Relaxed surfaces of Ac6WO12 (R-3)

Miller indices refer to the conventional cell with roughly a = 10.6 Å, c = 10.3 Å. A slab's termination, or an adsorbate's site, needn't be the most stable one. Unless it was free, the lattice is the bulk crystal's, which may come from another functional.

A (21-31) slab (24 Ac, 48 O and 4 W atoms), relaxed in r2SCAN:
76
Lattice="7.0298 0 0 3.0856 14.4446 0 0 0 28.5026" pbc="T T F"
O 7.049 8.376 8.247
O 3.371 10.335 8.349
O 6.741 12.685 8.39
O 3.332 6.379 8.532
O 2.881 1.979 8.878
Ac 4.758 8.386 8.902
Ac 8.002 10.54 8.926
Ac 4.943 0.008 9.115
O 0.657 0.477 9.172
O 6.548 2.82 9.189
Ac 4.352 4.398 9.263
Ac 4.461 12.26 9.289
Ac 8.208 6.692 9.518
W 1.208 2.194 9.645
O 1.784 4.062 9.986
O 5.851 6.237 10
O 9.064 12.502 10.051
O 5.754 10.295 10.205
O 8.83 8.835 10.883
O 4.551 0.201 11.436
O 1.205 1.885 11.453
O 4.456 4.231 11.631
O 4.368 12.525 11.773
O 1.498 6.516 12.187
Ac 5.658 2.158 12.48
Ac 5.882 6.202 12.475
O 3.88 7.902 12.46
Ac 9.043 12.657 12.514
Ac 2.194 4.062 12.638
Ac 5.336 10.402 12.607
W 2.073 8.381 12.686
Ac 5.476 14.388 12.858
O 7.153 8.606 13.112
O 2.585 10.165 13.144
O 6.859 4.039 13.388
O 6.801 12.353 13.394
O 3.528 2.08 13.592
O 6.891 0.341 13.829
O 2.196 7.981 14.673
O 5.559 6.243 14.91
O 2.227 4.284 15.114
O 5.371 10.414 15.108
O 9.587 12.602 15.359
O 5.019 14.161 15.39
Ac 6.697 8.379 15.645
W 10.1 14.387 15.816
Ac 6.893 4.261 15.865
Ac 6.836 12.365 15.896
O 5.207 0.421 16.042
Ac 3.205 2.12 16.027
Ac 3.428 6.165 16.023
Ac 3.13 10.11 15.989
O 0.559 1.806 16.316
O 7.805 10.242 16.73
O 4.631 4.092 16.871
O 7.882 6.437 17.049
O 4.536 8.122 17.067
O 3.343 13.932 17.62
O 6.418 12.472 18.297
O 3.235 2.086 18.503
O 7.303 4.26 18.516
O 3.108 10.265 18.451
W 7.879 6.128 18.858
Ac 0.879 1.631 18.985
Ac 4.735 3.924 19.24
Ac 7.712 10.507 19.213
O 2.539 5.503 19.314
O 8.43 7.845 19.331
Ac 4.144 8.314 19.387
O 6.205 6.343 19.625
Ac 4.171 12.228 19.577
Ac 7.415 14.381 19.601
O 5.754 1.943 19.971
O 5.432 10.082 20.112
O 8.802 12.432 20.154
O 5.123 14.391 20.256

A (0001) slab (24 Ac, 48 O and 4 W atoms), relaxed in r2SCAN:
76
Lattice="10.6441 0 0 5.3221 9.2181 0 0 0 28.1681" pbc="T T F"
O 1.605 0.369 8.082
O 9.522 1.206 8.082
O 4.839 7.643 8.082
O 12.015 4.483 8.328
O 8.52 5.789 8.328
O 11.398 8.163 8.328
Ac 9.792 3.811 8.82
Ac 13.092 6.575 8.82
Ac 9.049 8.051 8.82
W 0 0 8.958
Ac 7.031 1.042 9.19
Ac 2.709 2.608 9.19
Ac 6.226 5.568 9.19
O 4.515 1.02 9.641
O 7.503 3.4 9.641
O 3.948 4.798 9.641
O 11.142 1.631 10.139
O 6.485 7.972 10.139
O 14.305 8.834 10.139
O 10.112 4.584 11.286
O 12.262 6.465 11.286
O 9.558 7.387 11.286
O 6.745 1.308 11.6
O 3.082 2.722 11.6
O 6.139 5.188 11.6
Ac 4.472 0.729 12.188
Ac 7.777 3.508 12.188
Ac 3.717 4.981 12.188
W 10.644 6.145 12.372
Ac 11.451 2.361 12.539
Ac 6.963 7.338 12.539
Ac 13.518 8.737 12.539
O 2.236 0.396 13.118
O 9.183 1.738 13.118
O 4.547 7.084 13.118
O 11.752 4.953 13.429
O 9.058 5.781 13.429
O 11.122 7.701 13.429
O 4.844 1.517 14.739
O 6.908 3.437 14.739
O 4.214 4.265 14.739
O 11.419 2.134 15.051
O 6.783 7.48 15.051
O 13.73 8.822 15.051
Ac 2.448 0.481 15.629
Ac 9.003 1.88 15.629
Ac 4.515 6.857 15.629
W 5.322 3.073 15.796
Ac 12.249 4.237 15.98
Ac 8.189 5.71 15.98
Ac 11.494 8.489 15.98
O 9.827 4.03 16.568
O 12.884 6.496 16.568
O 9.221 7.91 16.568
O 6.408 1.831 16.882
O 3.704 2.753 16.882
O 5.854 4.634 16.882
O 1.661 0.384 18.029
O 9.481 1.246 18.029
O 4.824 7.587 18.029
O 12.018 4.421 18.527
O 8.463 5.818 18.527
O 11.451 8.198 18.527
Ac 9.74 3.65 18.978
Ac 13.257 6.611 18.978
Ac 8.935 8.176 18.978
W 0 0 19.21
Ac 6.918 1.167 19.349
Ac 2.874 2.644 19.349
Ac 6.174 5.407 19.349
O 4.568 1.055 19.84
O 7.447 3.429 19.84
O 3.951 4.735 19.84
O 11.127 1.575 20.086
O 6.445 8.012 20.086
O 14.361 8.849 20.086

A (40-41) slab (30 Ac, 60 O and 5 W atoms), relaxed in r2SCAN:
95
Lattice="10.6441 0 0 5.3221 13.9957 0 0 0 27.0814" pbc="T T F"
O 4.514 7.312 7.676
Ac 6.656 8 8.021
O 2.441 3.664 8.105
O 5.996 12.34 8.211
Ac 4.522 4.947 8.258
O 6.722 5.79 8.675
O 13.96 11.065 8.762
Ac 2.838 1.568 8.917
O 11.363 7.378 9.115
Ac 13.606 8.38 9.349
O 5.43 9.724 9.358
W 4.979 11.587 9.412
O 4.809 2.829 9.739
O 9.36 4.052 9.723
Ac 11.552 5.027 9.671
O 0.925 2.041 10.045
O 3.244 5.886 9.976
O 9.873 11.494 10.043
Ac 9.075 1.797 10.105
O 7.673 8.012 10.111
Ac 12.142 12.148 10.195
O 14.693 13.105 10.187
Ac 9.934 8.952 10.471
O 6.333 0.675 10.643
Ac 7.858 5.571 10.867
O 12.172 9.783 10.888
O 5.916 11.56 11.077
O 3.632 0.94 11.187
W 5.369 2.076 11.445
O 6.917 3.148 11.488
O 3.868 8.261 11.665
Ac 8.31 12.395 11.66
O 10.002 6.849 11.929
Ac 6.183 9.007 11.929
O 9.769 1.535 12.287
O 8.448 9.977 12.263
O 4.141 3.289 12.403
O 11.724 4.8 12.403
Ac 3.683 5.883 12.401
O 6.154 6.509 12.367
Ac 1.635 2.177 12.475
O 12.828 12.058 12.485
Ac 15.129 12.991 12.784
O 5.802 1.426 13.232
Ac 13.113 9.581 13.153
O 6.759 13.762 13.181
O 9.062 4.886 13.453
W 10.644 6.029 13.541
O 12.227 7.172 13.628
O 4.842 10.631 13.85
Ac 8.176 2.476 13.928
O 9.207 12.291 13.901
Ac 11.481 13.062 14.298
O 8.46 -0.001 14.597
Ac 9.009 9.881 14.607
O 4.49 5.548 14.714
Ac 6.961 6.175 14.68
O 9.564 7.257 14.679
O 6.503 8.769 14.678
O 2.196 2.08 14.819
O 11.519 10.522 14.794
Ac 4.461 3.05 15.152
O 11.287 5.208 15.153
O 6.776 3.796 15.417
Ac 7.656 13.658 15.421
O 3.727 8.91 15.593
W 5.275 9.981 15.636
O 7.012 11.117 15.894
O 4.728 0.497 16.004
O 9.117 2.275 16.194
Ac 2.786 6.487 16.215
O 14.955 11.383 16.438
Ac 11.354 3.105 16.61
O 11.917 12.948 16.895
Ac 14.468 13.905 16.886
O 0.771 0.563 17.038
O 2.971 4.045 16.971
O 9.719 10.016 17.037
Ac 12.213 10.26 16.977
O 7.4 6.171 17.105
O 5.836 9.229 17.342
Ac 9.736 7.03 17.41
O 11.928 8.005 17.359
W 5.665 0.47 17.669
O 5.214 2.334 17.724
Ac 7.682 3.678 17.732
O 9.925 4.679 17.966
Ac 7.806 10.489 18.165
O 7.328 0.992 18.319
O 3.922 6.267 18.406
Ac 6.122 7.11 18.824
O 9.971 13.713 18.87
O 8.204 8.393 18.976
Ac 3.988 4.057 19.06
O 6.131 4.745 19.406

A (3-1-21) slab (24 Ac, 48 O and 4 W atoms), relaxed in r2SCAN with the first 28 atoms held:
76
Lattice="7.0298 0 0 -3.0856 14.4446 0 0 0 29.2817" pbc="T T F"
O 5.144 0.022 12.475
O 3.539 3.122 12.69
Ac -0.955 9.286 12.694
W 0 0 12.992
O 2.63 5.929 12.952
O 1.314 8.516 13.031
Ac 4.899 5.158 13.289
O 0.405 11.323 13.294
O -1.2 14.422 13.508
O 0.176 4.622 13.974
Ac 2.607 10.429 14.044
O 3.743 12.828 14.072
Ac 3.796 1.533 14.497
O 6.492 0.999 14.584
O -1.52 7.324 14.698
Ac 1.177 6.79 14.785
O -1.856 9.939 15.209
Ac -0.72 12.338 15.237
O 4.797 3.7 15.308
O 3.087 8.345 15.774
Ac 0.073 3.164 15.992
O 1.482 11.444 15.988
O 2.343 2.394 16.33
W 4.973 8.322 16.29
O 0.573 14.251 16.251
O 1.434 5.201 16.592
Ac 2.842 13.481 16.588
O -0.172 8.3 16.806
Ac 1.848 13.931 7.947
O 4.002 13.237 8.363
O -1.285 6.542 8.611
O 5.868 1.426 8.682
Ac 0.44 9.912 8.844
O 2.578 9.373 9.25
O 1.465 12.035 9.398
Ac 1.022 0.87 9.559
O 3.425 0.184 9.667
O 2.355 2.818 9.979
Ac 3.817 11.37 10.024
W -0.66 6.401 10.222
O 1.099 5.852 10.261
O 0.119 8.183 10.428
O -0.859 10.856 10.548
Ac 4.554 2.296 10.554
O 5.875 4.672 10.881
Ac 2.626 7.728 11.158
O -2.487 13.435 11.406
O 5.143 7.084 11.51
Ac 0.158 12.946 11.477
O 0.2 1.578 11.896
Ac 1.386 3.955 11.922
O 3.748 9.873 12.006
O -1.861 12.894 17.276
Ac 3.587 4.367 17.359
O 4.773 6.744 17.386
O -0.17 1.238 17.771
Ac 1.729 9.821 17.805
O 4.374 9.332 17.875
Ac 2.347 0.595 18.124
O 6.127 3.65 18.401
Ac 0.419 6.026 18.727
O 2.746 11.912 18.733
O 4.853 0.14 18.853
O 3.874 2.47 19.021
W 5.633 1.922 19.059
O 2.618 5.505 19.303
Ac -1.93 11.397 19.258
O 1.548 8.138 19.615
Ac 3.951 7.452 19.723
O 0.422 10.732 19.884
O -0.691 13.394 20.031
Ac 1.447 12.855 20.437
O -0.895 6.897 20.6
O 6.258 1.78 20.671
O 4.915 9.53 20.919
Ac 0.039 8.836 21.334

A (11-20) slab (12 Ac, 24 O and 2 W atoms), relaxed in r2SCAN:
38
Lattice="7.0298 0 0 -2.0571 8.9523 0 0 0 26.0386" pbc="T T F"
Ac 1.35 3.407 8.02
O 2.353 5.582 8.035
O 3.368 2.994 8.898
Ac 4.571 5.166 8.977
O -0.05 4.736 9.279
O 0.451 1.432 9.384
Ac 1.01 7.116 9.478
O -1.547 7.49 9.456
O 3.173 8.683 10.035
W 6.997 0.052 10.529
O 2.02 0.037 11.019
Ac 3.763 1.919 11.149
O 4.752 4.324 11.14
O 1.425 6.189 11.571
O 6.316 1.494 11.739
Ac 0.067 3.956 11.907
O 4.845 7.95 12.216
O 2.33 3.449 12.563
Ac 3.633 5.641 12.842
Ac 0.311 7.788 13.196
O 3.672 1.027 13.476
O -0.901 5.478 13.822
Ac 5.935 0.521 14.132
O -0.314 2.982 14.299
O 2.52 7.24 14.467
O 1.249 0.152 14.899
Ac 2.239 2.557 14.89
O 3.981 4.439 15.019
W -0.996 4.424 15.51
O 0.772 4.745 16.003
O 5.491 5.939 16.582
Ac 2.934 6.313 16.56
O 5.55 3.045 16.654
O 3.994 8.692 16.76
O 2.634 1.482 17.14
Ac -0.627 8.262 17.062
Ac 4.651 1.069 18.018
O 1.591 7.846 18.003

A (10-10) slab (24 Ac, 48 O and 4 W atoms), relaxed in r2SCAN:
76
Lattice="10.2407 0 0 0 10.6441 0 0 0 28.0314" pbc="T T F"
O 7.173 0.885 8.101
O 4.091 3.646 8.209
Ac 6.362 3.573 8.154
O 5.83 5.922 8.339
O 0.926 5.971 8.374
Ac 3.38 5.992 8.734
Ac 0.258 8.173 8.942
O 2.623 8.243 9.09
O 7.983 9.257 9.355
W 6.922 0.107 9.694
O 0.89 2.205 9.824
O 7.568 4.42 10.026
Ac 10.144 4.429 9.998
O 5.787 1.771 10.057
Ac 3.261 2.463 10.082
Ac 6.921 6.924 10.243
O 5.568 9.656 10.323
O 9.432 6.775 10.607
O 2.349 4.782 10.921
O 0.741 9.195 11.107
O 7.908 0.637 11.172
O 4.46 6.391 11.254
Ac 3.241 8.954 11.284
O 2.677 0.698 11.61
Ac 0.216 0.878 11.71
Ac 6.955 2.988 12.02
O 9.477 3.159 12.085
O 4.447 3.707 12.172
W 3.387 5.341 12.51
O 7.416 7.498 12.668
O 2.271 6.879 12.793
Ac 9.999 7.739 12.807
Ac 6.705 9.781 13.325
O 4.242 9.774 13.475
Ac 3.601 1.568 13.705
O 2.357 4.21 13.71
O 6.103 1.418 13.752
O 4.453 5.892 14.03
O 9.201 10.074 14.001
O 1.057 1.112 14.321
Ac 10.053 3.754 14.326
O 7.552 3.904 14.279
O 9.412 6.192 14.556
Ac 6.949 6.186 14.706
Ac 3.655 8.227 15.225
O 1.143 9.087 15.238
O 6.238 8.468 15.363
W 0.026 10.625 15.522
O 9.207 1.615 15.86
O 4.177 2.163 15.947
Ac 6.699 2.334 16.011
Ac 3.197 4.444 16.321
O 0.737 4.624 16.422
Ac 0.173 7.012 16.748
O 9.195 9.575 16.777
O 5.746 4.685 16.86
O 2.673 6.771 16.924
O 1.065 0.54 17.11
O 4.223 9.191 17.424
O 8.086 6.311 17.709
Ac 6.733 9.042 17.788
Ac 0.152 2.859 17.949
Ac 3.51 0.893 18.033
O 6.087 0.902 18.005
O 7.867 3.551 17.975
O 2.524 3.117 18.207
W 6.732 5.215 18.338
O 5.671 6.709 18.677
O 0.791 7.723 18.942
Ac 3.156 7.794 19.089
Ac 0.034 9.974 19.298
O 2.487 9.995 19.657
O 7.824 10.044 19.693
O 9.564 1.676 19.822
Ac 7.292 1.75 19.877
O 6.482 4.437 19.93
